Relaxed structures from a DFT study of these cases:
- a 2-atom Ta cluster on monolayer WSe2
- a single Ta adatom on monolayer WSe2
- a 3-atom Ta cluster on monolayer WSe2
- a 4-atom Ta cluster on monolayer WSe2
- a 5-atom Ta cluster on monolayer WSe2
- a 6-atom Ta cluster on monolayer WSe2

They can include metastable forms and reference structures, such as a clean host or a free molecule. Learned potentials proposed many of the starting structures, and made any amorphous part.

A slab (Se32TaW16, net moment 5 μB), relaxed in r2SCAN+rVV10:
49
Lattice="13.1976 0 0 6.5988 11.4295 0 0 0 21.8" pbc="T T F"
Se 1.65 0.973 2.042
Se 4.949 0.952 1.987
Se 8.248 0.951 1.984
Se 11.548 0.952 1.987
Se 3.281 3.799 2.042
Se 6.594 3.807 1.987
Se 9.902 3.808 1.987
Se 13.215 3.799 2.042
Se 4.945 6.665 1.987
Se 8.248 6.667 1.993
Se 11.552 6.665 1.987
Se 14.847 6.667 1.987
Se 6.599 9.529 1.987
Se 9.898 9.529 1.987
Se 13.199 9.525 1.984
Se 16.496 9.525 1.984
W 8.248 2.857 3.649
W 4.949 8.572 3.649
W 11.549 8.572 3.649
W 6.6 0 3.652
W 9.898 0 3.651
W 4.966 2.841 3.662
W 11.531 2.841 3.662
W 1.65 2.857 3.727
W 6.594 5.712 3.654
W 9.903 5.712 3.654
W 13.203 5.737 3.662
W 16.491 5.737 3.662
W 8.249 8.577 3.654
W 14.847 8.573 3.652
W 9.921 11.423 3.662
W 19.774 11.423 3.662
Se 4.963 0.944 5.336
Se 11.534 0.944 5.336
Se 8.249 0.95 5.315
Se 6.614 3.809 5.322
Se 9.883 3.809 5.323
Se 4.957 6.681 5.322
Se 8.248 6.667 5.314
Se 11.54 6.681 5.322
Se 14.847 6.683 5.336
Se 6.591 9.511 5.323
Se 9.906 9.511 5.322
Se 13.2 9.526 5.315
Se 16.495 9.526 5.315
Se 1.65 0.856 5.395
Se 3.384 3.859 5.397
Se 13.114 3.858 5.395
Ta 1.651 2.858 6.934

A slab (Se32TaW16, net moment 1 μB), relaxed in r2SCAN+rVV10:
49
Lattice="13.1976 0 0 6.5988 11.4295 0 0 0 21.8" pbc="T T F"
Se 1.469 1.057 1.75
Se 5.072 1.032 1.929
Se 4.88 6.707 1.929
Se 9.89 9.379 1.929
Se 8.23 0.938 2.019
Se 11.52 0.931 1.968
Se 3.337 3.833 1.969
Se 6.607 3.803 1.961
Se 9.914 3.8 1.951
Se 13.203 3.844 1.968
Se 8.258 6.663 1.961
Se 11.551 6.689 2.018
Se 14.797 6.744 2.018
Se 6.598 9.481 1.97
Se 16.405 9.53 2.018
Se 13.058 9.606 2.23
W 3.231 0.04 3.193
W 1.689 2.841 3.575
W 11.563 2.849 3.619
W 8.288 2.866 3.645
W 6.556 5.739 3.555
W 9.91 5.676 3.644
W 16.471 5.744 3.635
W 18.108 8.58 3.635
W 6.632 11.404 3.576
W 9.9 0 3.668
W 4.99 2.875 3.684
W 13.198 5.713 3.668
W 8.253 8.527 3.683
W 14.797 8.601 3.734
W 6.61 0.199 3.84
W 11.382 8.461 3.838
Se 1.827 0.851 5.169
Se 11.623 0.938 5.275
Se 3.29 3.826 5.283
Se 9.936 3.788 5.31
Se 13.248 3.753 5.275
Se 6.658 3.939 5.252
Se 8.166 6.551 5.253
Se 4.935 6.676 5.278
Se 14.835 6.664 5.348
Se 6.581 9.525 5.283
Se 16.493 9.537 5.348
Se 8.383 1.021 5.39
Se 11.556 6.515 5.39
Ta 10.766 10.931 5.362
Se 13.097 9.582 5.474
Se 5.438 1.479 5.902
Se 9.689 8.839 5.897

A slab (Se32TaW16, net moment 5 μB), relaxed in PBEsol:
49
Lattice="13.0828 0 0 6.5414 11.33 0 0 0 21.6103" pbc="T T F"
Se 4.906 0.944 1.945
Se 8.177 0.942 1.944
Se 11.447 0.944 1.945
Se 6.536 3.773 1.945
Se 9.818 3.773 1.945
Se 4.9 6.606 1.945
Se 11.453 6.606 1.945
Se 14.718 6.609 1.945
Se 6.541 9.448 1.945
Se 9.812 9.448 1.945
Se 13.085 9.443 1.944
Se 16.352 9.443 1.944
Se 1.635 0.971 2.003
Se 3.248 3.763 2.004
Se 13.105 3.764 2.003
Se 8.177 6.609 1.953
W 6.541 0 3.62
W 9.812 0 3.62
W 4.922 2.816 3.63
W 8.177 2.832 3.615
W 11.431 2.816 3.63
W 6.535 5.661 3.621
W 9.818 5.661 3.621
W 13.089 5.687 3.63
W 16.347 5.687 3.63
W 4.905 8.498 3.615
W 8.177 8.505 3.621
W 11.448 8.498 3.615
W 14.718 8.497 3.62
W 9.834 11.324 3.63
W 19.602 11.324 3.63
W 1.635 2.833 3.701
Se 4.918 0.937 5.314
Se 8.177 0.943 5.29
Se 11.436 0.937 5.314
Se 6.559 3.777 5.298
Se 9.794 3.777 5.298
Se 4.915 6.624 5.298
Se 8.177 6.609 5.287
Se 11.438 6.624 5.298
Se 14.718 6.623 5.314
Se 6.533 9.426 5.298
Se 9.821 9.427 5.298
Se 13.084 9.443 5.29
Se 16.352 9.443 5.29
Se 1.635 0.833 5.376
Se 3.368 3.833 5.377
Se 12.986 3.832 5.376
Ta 1.636 2.833 6.857

A slab (Se32TaW16, net moment 5 μB), relaxed in rev-vdW-DF2:
49
Lattice="13.2181 0 0 6.609 11.4472 0 0 0 21.8338" pbc="T T F"
Se 1.652 0.977 2.032
Se 4.957 0.954 1.974
Se 8.261 0.952 1.973
Se 11.565 0.954 1.974
Se 3.284 3.804 2.032
Se 6.604 3.813 1.975
Se 9.918 3.813 1.975
Se 13.238 3.804 2.032
Se 4.952 6.675 1.975
Se 8.261 6.678 1.984
Se 11.571 6.675 1.975
Se 14.87 6.678 1.974
Se 6.609 9.545 1.975
Se 9.914 9.545 1.975
Se 13.219 9.54 1.973
Se 16.521 9.54 1.973
W 6.609 0 3.657
W 9.913 0 3.657
W 4.974 2.845 3.667
W 11.549 2.845 3.667
W 1.652 2.862 3.734
W 8.261 2.861 3.654
W 6.603 5.72 3.66
W 9.92 5.72 3.66
W 13.224 5.747 3.667
W 16.517 5.746 3.667
W 4.957 8.585 3.654
W 8.261 8.593 3.66
W 11.566 8.585 3.654
W 14.87 8.586 3.657
W 9.936 11.441 3.667
W 19.805 11.441 3.667
Se 8.261 0.952 5.336
Se 6.626 3.815 5.345
Se 9.897 3.815 5.345
Se 4.965 6.692 5.345
Se 8.261 6.678 5.334
Se 11.558 6.692 5.345
Se 6.6 9.525 5.345
Se 9.922 9.525 5.345
Se 13.22 9.54 5.336
Se 16.521 9.54 5.336
Se 1.652 0.849 5.422
Se 4.97 0.946 5.358
Se 11.553 0.946 5.358
Se 3.396 3.869 5.423
Se 13.127 3.868 5.422
Se 14.87 6.693 5.358
Ta 1.653 2.862 6.935

A slab (Se32Ta2W16), relaxed in r2SCAN+rVV10:
50
Lattice="13.1976 0 0 6.5988 11.4295 0 0 0 21.8" pbc="T T F"
Se 1.602 0.998 1.875
Se 4.951 0.957 1.869
Se 8.298 0.996 1.875
Se 11.548 0.959 1.938
Se 9.905 3.835 1.927
Se 13.19 3.835 1.928
Se 6.595 9.52 1.95
Se 9.892 9.485 1.894
Se 13.204 9.488 1.895
Se 3.329 3.789 2.005
Se 6.571 3.787 2.005
Se 4.95 6.657 1.972
Se 8.226 6.667 1.966
Se 11.549 6.668 1.954
Se 14.872 6.669 1.967
Se 16.502 9.519 1.951
W 3.27 0.005 3.49
W 6.629 0.006 3.495
W 0.008 0.012 3.593
W 9.89 0.011 3.593
W 8.295 2.84 3.595
W 14.799 2.843 3.594
W 11.546 2.875 3.595
W 9.89 5.722 3.617
W 13.205 5.722 3.617
W 4.95 8.572 3.628
W 8.252 8.589 3.61
W 11.548 8.591 3.586
W 14.841 8.594 3.612
W 4.947 2.713 3.678
W 6.59 5.734 3.651
W 16.507 5.736 3.65
Se 1.697 0.954 5.248
Se 8.204 0.954 5.25
Se 11.549 0.962 5.258
Se 3.244 3.764 5.254
Se 6.652 3.76 5.256
Se 9.917 3.816 5.273
Se 13.177 3.817 5.273
Se 4.95 6.683 5.317
Se 8.262 6.695 5.291
Se 11.549 6.691 5.264
Se 14.837 6.696 5.291
Se 6.604 9.55 5.271
Se 16.495 9.549 5.272
Se 9.934 9.585 5.271
Se 13.162 9.584 5.275
Ta 4.946 0.467 5.539
Ta 4.946 2.621 6.794
Se 4.942 0.751 8.263

A slab (Se32Ta2W16), relaxed in r2SCAN+rVV10:
50
Lattice="13.1976 0 0 6.5988 11.4295 0 0 0 21.8" pbc="T T F"
Se 8.242 0.949 1.999
Se 1.643 0.961 1.976
Se 4.95 0.952 1.979
Se 11.545 0.951 1.987
Se 3.304 3.814 1.989
Se 6.599 3.813 1.993
Se 9.896 3.808 1.987
Se 13.2 3.811 1.979
Se 4.958 6.672 1.994
Se 8.255 6.678 2.04
Se 11.552 6.657 1.976
Se 14.853 6.668 1.989
Se 6.612 9.524 2.04
Se 13.198 9.525 1.979
Se 16.5 9.523 1.993
Se 9.858 9.502 2.069
W 11.551 2.859 3.647
W 14.845 2.86 3.648
W 13.198 5.712 3.648
W 3.293 0.043 3.652
W 13.203 0.037 3.663
W 4.95 2.851 3.652
W 8.246 2.859 3.658
W 3.307 5.719 3.657
W 6.59 5.705 3.67
W 9.933 5.701 3.663
W 8.206 8.547 3.743
W 11.582 8.546 3.653
W 14.842 8.576 3.652
W 18.134 8.569 3.67
W 13.183 11.421 3.658
W 16.498 11.427 3.658
Se 8.241 0.948 5.316
Se 1.654 0.974 5.337
Se 4.947 0.958 5.332
Se 11.537 0.973 5.324
Se 3.298 3.811 5.314
Se 6.589 3.791 5.327
Se 9.91 3.79 5.323
Se 13.201 3.812 5.316
Se 4.946 6.665 5.341
Se 11.569 6.661 5.337
Se 14.848 6.665 5.314
Se 13.202 9.52 5.332
Se 16.476 9.525 5.327
Se 8.279 6.553 5.372
Se 6.516 9.608 5.372
Se 9.978 9.571 5.36
Ta 8.116 8.496 7.017
Ta 9.995 9.58 7.838

A slab (Se32Ta2W16), relaxed in r2SCAN+rVV10:
50
Lattice="13.1976 0 0 6.5988 11.4295 0 0 0 21.8" pbc="T T F"
Se 11.545 0.95 2
Se 1.658 0.951 2.001
Se 4.954 0.952 1.996
Se 8.25 0.951 2
Se 3.303 3.812 2.001
Se 6.597 3.808 2.004
Se 9.888 3.815 1.984
Se 13.202 3.816 2.001
Se 4.946 6.667 2.005
Se 8.248 6.667 2.002
Se 11.548 6.668 1.996
Se 14.848 6.67 1.999
Se 6.598 9.515 1.989
Se 9.9 9.521 1.994
Se 13.2 9.525 2.002
Se 16.497 9.526 2.001
W 11.529 2.873 3.648
W 6.6 0.003 3.666
W 1.655 2.858 3.662
W 4.946 2.855 3.668
W 8.254 2.86 3.665
W 6.598 5.715 3.666
W 9.899 5.709 3.663
W 13.196 5.73 3.662
W 16.494 5.713 3.669
W 4.952 8.576 3.667
W 8.245 8.576 3.664
W 11.546 8.57 3.663
W 14.851 8.571 3.667
W 6.606 11.412 3.653
W 9.913 11.419 3.659
W 16.488 11.425 3.669
Se 1.644 0.947 5.334
Se 4.952 0.949 5.333
Se 8.245 0.955 5.335
Se 11.559 0.963 5.323
Se 3.301 3.811 5.337
Se 6.6 3.809 5.33
Se 9.895 3.812 5.338
Se 13.187 3.804 5.331
Se 4.949 6.668 5.332
Se 8.25 6.668 5.328
Se 11.544 6.67 5.331
Se 14.846 6.671 5.334
Se 6.599 9.522 5.338
Se 9.9 9.52 5.33
Se 13.197 9.525 5.328
Se 16.497 9.522 5.336
Ta 13.099 1.874 7.306
Ta 12.53 1.737 9.426

A slab (Se32Ta2W16, net moment 2 μB), relaxed in r2SCAN+rVV10:
50
Lattice="13.1976 0 0 6.5988 11.4295 0 0 0 21.8" pbc="T T F"
Se 8.265 0.939 1.948
Se 1.611 0.978 1.878
Se 5.029 0.961 1.884
Se 11.537 0.959 1.948
Se 3.309 3.806 1.94
Se 6.615 3.8 1.942
Se 9.918 3.803 1.948
Se 8.281 6.594 1.884
Se 4.957 6.661 1.94
Se 14.853 6.664 1.947
Se 6.557 9.545 1.878
Se 9.903 9.522 1.879
Se 13.208 3.827 1.96
Se 11.547 6.715 2.016
Se 13.155 9.501 2.016
Se 16.487 9.507 1.96
W 3.302 0.036 3.483
W 8.219 8.552 3.483
W 6.605 0.018 3.618
W 1.67 2.839 3.598
W 4.96 2.839 3.594
W 8.265 2.848 3.609
W 11.559 2.858 3.62
W 3.308 5.71 3.615
W 6.62 5.715 3.594
W 9.886 5.701 3.618
W 13.238 5.727 3.629
W 14.857 8.531 3.629
W 4.975 8.564 3.598
W 6.605 11.426 3.576
W 16.502 11.419 3.62
W 11.423 8.644 3.704
Se 1.666 0.898 5.277
Se 4.919 0.904 5.252
Se 11.567 0.941 5.267
Se 8.263 0.957 5.283
Se 3.32 3.793 5.265
Se 6.606 3.806 5.264
Se 9.901 3.795 5.283
Se 13.226 3.796 5.276
Se 11.535 6.643 5.304
Se 4.974 6.658 5.265
Se 8.275 6.718 5.252
Se 14.875 6.651 5.309
Se 6.653 9.537 5.277
Se 13.212 9.548 5.304
Se 16.523 9.507 5.276
Ta 9.404 9.81 5.515
Ta 11.289 8.721 6.827
Se 9.584 9.706 8.196

A slab (Se32Ta2W16), relaxed in PBEsol:
50
Lattice="13.0828 0 0 6.5414 11.33 0 0 0 21.6103" pbc="T T F"
Se 4.906 0.945 1.934
Se 11.444 0.941 1.945
Se 1.628 0.954 1.931
Se 3.274 3.782 1.948
Se 6.541 3.781 1.95
Se 9.808 3.775 1.945
Se 13.086 3.779 1.938
Se 11.452 6.598 1.931
Se 14.725 6.609 1.948
Se 13.083 9.441 1.934
Se 16.357 9.439 1.95
Se 8.167 0.939 1.959
Se 4.917 6.615 1.953
Se 8.184 6.629 2.008
Se 6.562 9.439 2.008
Se 9.767 9.416 2.039
W 3.261 0.05 3.62
W 13.091 0.041 3.633
W 4.906 2.826 3.618
W 8.172 2.835 3.624
W 11.45 2.834 3.612
W 14.716 2.832 3.615
W 3.28 5.67 3.624
W 6.533 5.654 3.636
W 9.851 5.652 3.633
W 13.082 5.663 3.615
W 11.486 8.464 3.62
W 14.713 8.501 3.618
W 17.975 8.496 3.636
W 13.062 11.318 3.624
W 16.353 11.325 3.624
W 8.134 8.473 3.73
Se 8.167 0.938 5.289
Se 1.641 0.964 5.32
Se 4.903 0.953 5.31
Se 11.433 0.967 5.299
Se 3.269 3.779 5.288
Se 6.53 3.756 5.303
Se 9.825 3.753 5.299
Se 13.086 3.779 5.289
Se 4.907 6.61 5.316
Se 11.468 6.604 5.319
Se 14.719 6.607 5.288
Se 13.089 9.435 5.31
Se 16.33 9.442 5.303
Se 9.91 9.498 5.328
Se 8.212 6.473 5.354
Se 6.442 9.54 5.354
Ta 8.089 8.447 6.933
Ta 9.905 9.5 7.795

A slab (Se32Ta2W16), relaxed in rev-vdW-DF2:
50
Lattice="13.2181 0 0 6.609 11.4472 0 0 0 21.8338" pbc="T T F"
Se 8.254 0.95 1.99
Se 1.647 0.962 1.963
Se 4.956 0.954 1.965
Se 11.563 0.951 1.976
Se 3.309 3.821 1.977
Se 6.609 3.816 1.978
Se 9.91 3.814 1.976
Se 13.22 3.817 1.968
Se 4.965 6.682 1.981
Se 8.27 6.693 2.034
Se 11.57 6.669 1.963
Se 14.877 6.678 1.977
Se 6.627 9.539 2.034
Se 13.218 9.538 1.966
Se 16.523 9.539 1.978
Se 9.873 9.515 2.068
W 3.298 0.048 3.66
W 13.225 0.04 3.671
W 4.958 2.856 3.656
W 8.257 2.865 3.664
W 11.568 2.863 3.651
W 14.868 2.863 3.652
W 3.313 5.728 3.662
W 6.6 5.709 3.671
W 9.952 5.71 3.671
W 13.218 5.721 3.652
W 11.604 8.556 3.661
W 14.866 8.589 3.656
W 18.158 8.585 3.671
W 13.2 11.436 3.662
W 16.523 11.442 3.664
W 8.218 8.56 3.76
Se 8.252 0.948 5.336
Se 11.553 0.977 5.347
Se 3.303 3.818 5.335
Se 6.598 3.797 5.35
Se 9.927 3.793 5.347
Se 13.222 3.818 5.336
Se 14.871 6.675 5.335
Se 16.501 9.539 5.35
Se 1.657 0.977 5.363
Se 4.956 0.963 5.356
Se 8.293 6.548 5.396
Se 4.957 6.678 5.359
Se 11.588 6.67 5.363
Se 13.227 9.534 5.356
Se 6.512 9.632 5.396
Se 9.999 9.589 5.379
Ta 8.143 8.517 7.026
Ta 9.968 9.573 7.883

A slab (Se32Ta2W16, net moment 2 μB), relaxed in PBEsol:
50
Lattice="13.0828 0 0 6.5414 11.33 0 0 0 21.6103" pbc="T T F"
Se 3.279 3.782 1.948
Se 6.542 9.433 1.948
Se 1.642 0.942 1.964
Se 4.906 0.943 1.956
Se 8.176 0.944 1.958
Se 11.443 0.941 1.965
Se 6.544 3.775 1.963
Se 9.806 3.78 1.95
Se 13.084 3.783 1.966
Se 4.905 6.61 1.964
Se 8.18 6.609 1.962
Se 11.446 6.609 1.959
Se 14.718 6.61 1.956
Se 9.812 9.442 1.957
Se 13.082 9.442 1.961
Se 16.352 9.441 1.957
W 6.539 0.003 3.632
W 1.654 2.841 3.624
W 4.901 2.832 3.631
W 8.185 2.834 3.635
W 11.43 2.842 3.625
W 3.267 5.66 3.633
W 6.544 5.665 3.633
W 9.813 5.659 3.635
W 13.084 5.682 3.633
W 4.911 8.504 3.633
W 8.173 8.501 3.633
W 11.443 8.496 3.632
W 14.72 8.495 3.632
W 6.543 11.31 3.622
W 9.825 11.323 3.633
W 16.338 11.321 3.634
Se 4.909 0.946 5.309
Se 8.168 0.944 5.309
Se 11.443 0.937 5.3
Se 1.627 0.952 5.314
Se 3.278 3.78 5.312
Se 6.541 3.776 5.304
Se 9.811 3.777 5.32
Se 13.089 3.775 5.307
Se 4.906 6.61 5.303
Se 8.177 6.61 5.307
Se 11.444 6.614 5.309
Se 14.721 6.613 5.31
Se 6.542 9.438 5.316
Se 9.813 9.438 5.309
Se 13.081 9.441 5.302
Se 16.35 9.435 5.309
Ta 12.999 1.901 7.209
Ta 12.729 1.96 9.382

A slab (Se32Ta2W16, net moment 2 μB), relaxed in rev-vdW-DF2:
50
Lattice="13.2181 0 0 6.609 11.4472 0 0 0 21.8338" pbc="T T F"
Se 1.659 0.952 1.991
Se 4.958 0.954 1.986
Se 8.26 0.954 1.988
Se 11.561 0.95 1.994
Se 3.312 3.82 1.978
Se 6.61 3.815 1.994
Se 9.906 3.82 1.977
Se 13.22 3.822 1.994
Se 4.957 6.678 1.995
Se 8.262 6.678 1.993
Se 11.564 6.678 1.986
Se 14.872 6.68 1.985
Se 6.609 9.53 1.977
Se 9.914 9.539 1.986
Se 13.219 9.539 1.992
Se 16.521 9.539 1.988
W 6.608 0.003 3.671
W 1.671 2.869 3.662
W 4.951 2.862 3.671
W 8.271 2.864 3.672
W 11.545 2.874 3.659
W 3.301 5.718 3.671
W 6.61 5.724 3.673
W 9.915 5.716 3.672
W 13.219 5.743 3.667
W 4.962 8.592 3.672
W 8.256 8.59 3.671
W 11.562 8.583 3.669
W 14.872 8.582 3.672
W 6.613 11.425 3.659
W 9.927 11.441 3.668
W 16.507 11.438 3.672
Se 11.565 0.95 5.344
Se 13.221 3.816 5.347
Se 13.216 9.539 5.349
Se 1.644 0.959 5.358
Se 4.959 0.955 5.355
Se 8.255 0.954 5.356
Se 3.31 3.818 5.361
Se 6.609 3.814 5.351
Se 9.912 3.817 5.365
Se 4.956 6.678 5.351
Se 8.263 6.678 5.353
Se 11.563 6.681 5.354
Se 14.872 6.678 5.357
Se 6.61 9.536 5.362
Se 9.915 9.536 5.354
Se 16.52 9.534 5.356
Ta 13.131 1.931 7.296
Ta 12.795 1.988 9.469

A slab (Se32Ta3W16, net moment 1 μB), relaxed in r2SCAN+rVV10:
51
Lattice="13.1976 0 0 6.5988 11.4295 0 0 0 21.8" pbc="T T F"
Se 8.242 0.949 1.993
Se 11.54 0.94 1.982
Se 1.67 0.966 2.008
Se 4.963 0.96 2.015
Se 3.308 3.831 2.029
Se 6.593 3.806 1.993
Se 9.888 3.804 1.976
Se 13.202 3.78 1.96
Se 4.948 6.664 1.996
Se 8.234 6.667 1.982
Se 11.524 6.686 1.96
Se 14.852 6.67 2.047
Se 6.616 9.534 1.976
Se 9.92 9.536 2.008
Se 13.22 9.522 2.029
Se 16.494 9.525 1.996
W 0.003 0.004 3.649
W 11.545 2.852 3.635
W 9.892 5.715 3.635
W 13.116 5.668 3.627
W 4.962 8.58 3.634
W 8.254 8.573 3.649
W 3.316 0.009 3.677
W 6.613 0.009 3.675
W 9.884 0.005 3.656
W 4.964 2.865 3.675
W 8.246 2.856 3.657
W 14.835 2.877 3.674
W 3.338 5.72 3.689
W 6.596 5.7 3.656
W 11.559 8.551 3.674
W 14.871 8.602 3.689
Se 1.645 0.955 5.324
Se 4.96 0.959 5.349
Se 8.256 0.963 5.338
Se 11.549 0.961 5.308
Se 6.612 3.811 5.338
Se 9.9 3.811 5.304
Se 13.163 3.794 5.329
Se 11.517 6.646 5.329
Se 14.688 6.576 5.33
Se 8.256 6.664 5.308
Se 6.619 9.536 5.305
Se 9.899 9.519 5.324
Se 3.288 3.789 5.391
Se 5.006 6.732 5.368
Se 13.174 9.525 5.391
Se 16.582 9.542 5.368
Ta 16.282 5.99 7.107
Ta 14.978 8.247 7.108
Ta 14.542 6.491 8.793

A slab (Se32Ta3W16, net moment 1 μB), relaxed in r2SCAN+rVV10:
51
Lattice="13.1976 0 0 6.5988 11.4295 0 0 0 21.8" pbc="T T F"
Se 1.645 0.95 1.992
Se 4.933 0.961 1.951
Se 8.281 0.953 2.047
Se 3.297 3.811 1.999
Se 6.593 3.813 1.973
Se 9.915 3.818 1.993
Se 13.185 3.801 2.006
Se 4.951 6.669 1.983
Se 8.257 6.663 1.993
Se 11.549 6.67 1.999
Se 14.846 6.659 1.988
Se 6.611 9.525 1.98
Se 9.91 9.519 1.992
Se 13.205 9.509 1.986
Se 16.507 9.544 2.028
Se 11.524 0.938 2.054
W 3.308 0.002 3.646
W 6.555 0.005 3.62
W 4.955 2.842 3.647
W 6.595 5.713 3.646
W 4.978 8.567 3.65
W 8.249 2.912 3.653
W 11.531 2.873 3.684
W 14.842 2.851 3.661
W 9.903 5.712 3.667
W 13.196 5.713 3.661
W 16.499 5.722 3.657
W 8.251 8.571 3.656
W 11.551 8.57 3.664
W 14.852 8.56 3.653
W 6.619 11.404 3.661
W 16.494 11.401 3.736
Se 1.668 0.946 5.32
Se 4.95 0.948 5.325
Se 3.307 3.807 5.312
Se 6.587 3.825 5.324
Se 13.206 3.817 5.332
Se 4.961 6.662 5.32
Se 8.245 6.669 5.317
Se 11.551 6.671 5.331
Se 14.842 6.658 5.324
Se 6.611 9.511 5.335
Se 9.9 9.527 5.32
Se 13.224 9.564 5.334
Se 8.084 1.04 5.377
Se 11.615 0.97 5.366
Se 9.888 3.821 5.352
Se 16.494 9.411 5.39
Ta 16.359 11.345 7.031
Ta 14.343 10.056 7.729
Ta 7.624 1.017 7.861

A slab (Se32Ta3W16, net moment 1 μB), relaxed in r2SCAN+rVV10:
51
Lattice="13.1976 0 0 6.5988 11.4295 0 0 0 21.8" pbc="T T F"
Se 1.632 0.937 1.936
Se 8.267 0.937 1.937
Se 4.949 0.953 1.914
Se 3.303 3.833 1.937
Se 6.594 3.833 1.936
Se 9.876 9.517 1.937
Se 13.219 9.516 1.937
Se 9.924 3.825 2.041
Se 13.172 3.824 2.042
Se 11.547 6.637 2.042
Se 4.949 6.671 2.007
Se 6.595 9.522 2.007
Se 16.5 9.523 2.007
Se 11.547 1.022 2.071
Se 8.309 6.633 2.072
Se 14.789 6.633 2.071
W 3.304 0.003 3.594
W 6.594 0.003 3.593
W 1.705 2.824 3.595
W 8.192 2.825 3.594
W 4.949 2.852 3.594
W 11.547 8.637 3.595
W 0.033 0.006 3.662
W 9.866 0.006 3.663
W 3.311 5.684 3.663
W 6.588 5.684 3.663
W 13.117 5.668 3.75
W 4.949 8.572 3.678
W 8.27 8.597 3.663
W 14.826 8.597 3.663
W 11.548 2.952 3.751
W 9.98 5.667 3.751
Se 1.702 0.941 5.298
Se 8.195 0.941 5.298
Se 4.949 0.952 5.253
Se 3.335 3.769 5.298
Se 6.563 3.77 5.298
Se 4.949 6.653 5.332
Se 6.61 9.532 5.331
Se 16.485 9.531 5.332
Se 9.915 9.576 5.298
Se 13.181 9.576 5.298
Se 11.549 0.937 5.355
Se 8.235 6.674 5.355
Se 14.86 6.675 5.354
Se 9.702 3.697 5.481
Se 13.393 3.699 5.479
Se 11.549 6.892 5.479
Ta 11.549 3.313 7.139
Ta 10.293 5.488 7.139
Ta 12.803 5.487 7.143

A slab (Se32Ta3W16, net moment 1 μB), relaxed in r2SCAN+rVV10:
51
Lattice="13.1976 0 0 6.5988 11.4295 0 0 0 21.8" pbc="T T F"
Se 8.241 0.95 1.99
Se 11.539 0.94 1.98
Se 1.669 0.969 2.006
Se 4.963 0.961 2.013
Se 3.307 3.831 2.027
Se 6.593 3.805 1.99
Se 9.887 3.804 1.975
Se 13.201 3.779 1.958
Se 4.946 6.666 1.998
Se 8.234 6.666 1.98
Se 11.523 6.685 1.957
Se 14.851 6.669 2.048
Se 6.613 9.533 1.977
Se 9.922 9.533 2.006
Se 13.219 9.52 2.027
Se 16.495 9.522 1.998
W 0.004 0.006 3.648
W 11.546 2.851 3.634
W 9.892 5.716 3.634
W 13.112 5.665 3.626
W 4.964 8.581 3.641
W 8.256 8.573 3.648
W 3.315 0.009 3.674
W 6.617 0.008 3.674
W 9.885 0.007 3.654
W 4.965 2.869 3.675
W 8.246 2.856 3.655
W 14.834 2.882 3.675
W 3.338 5.722 3.691
W 6.598 5.7 3.654
W 11.562 8.548 3.675
W 14.873 8.602 3.691
Se 1.645 0.956 5.323
Se 4.961 0.959 5.341
Se 8.258 0.963 5.339
Se 11.547 0.958 5.308
Se 6.613 3.813 5.339
Se 9.899 3.81 5.304
Se 13.161 3.792 5.332
Se 11.515 6.644 5.332
Se 14.681 6.571 5.332
Se 8.253 6.664 5.308
Se 6.623 9.539 5.307
Se 9.899 9.519 5.323
Se 3.288 3.793 5.395
Se 5.009 6.73 5.373
Se 13.177 9.523 5.395
Se 16.582 9.545 5.373
Ta 16.27 5.985 7.1
Ta 14.968 8.239 7.101
Ta 14.488 6.459 8.748

A slab (Se32Ta3W16, net moment 1 μB), relaxed in r2SCAN+rVV10:
51
Lattice="13.1976 0 0 6.5988 11.4295 0 0 0 21.8" pbc="T T F"
Se 1.647 0.927 1.996
Se 4.953 0.927 1.998
Se 8.22 0.963 1.952
Se 11.575 0.968 1.955
Se 3.3 3.807 1.985
Se 6.59 3.818 1.971
Se 9.899 3.826 1.966
Se 13.206 3.819 1.97
Se 4.95 6.67 2.008
Se 8.25 6.678 1.985
Se 11.547 6.677 1.987
Se 14.848 6.668 2.004
Se 6.569 9.504 2.042
Se 9.896 9.504 2.015
Se 13.218 9.507 2.021
Se 16.508 9.521 2.073
W 9.897 0.107 3.626
W 1.643 2.846 3.642
W 4.955 2.847 3.644
W 8.245 2.864 3.625
W 11.552 2.866 3.628
W 6.619 5.713 3.647
W 13.18 5.712 3.648
W 13.172 0.011 3.667
W 9.896 5.719 3.651
W 16.496 5.72 3.655
W 4.953 8.522 3.718
W 8.244 8.547 3.678
W 14.836 8.542 3.692
W 11.557 8.554 3.674
W 9.898 11.413 3.667
W 13.224 11.427 3.665
Se 4.956 0.949 5.317
Se 1.647 0.953 5.32
Se 8.242 1.001 5.322
Se 11.552 1.002 5.324
Se 3.297 3.778 5.299
Se 6.608 3.798 5.302
Se 9.898 3.81 5.297
Se 13.191 3.801 5.305
Se 8.253 6.649 5.339
Se 11.544 6.65 5.334
Se 9.901 9.512 5.335
Se 4.949 6.54 5.399
Se 14.85 6.579 5.382
Se 6.608 9.539 5.378
Se 13.199 9.529 5.378
Se 16.478 9.784 5.419
Ta 17.829 8.479 7.006
Ta 15.222 8.486 7.075
Ta 16.563 8.237 9.193
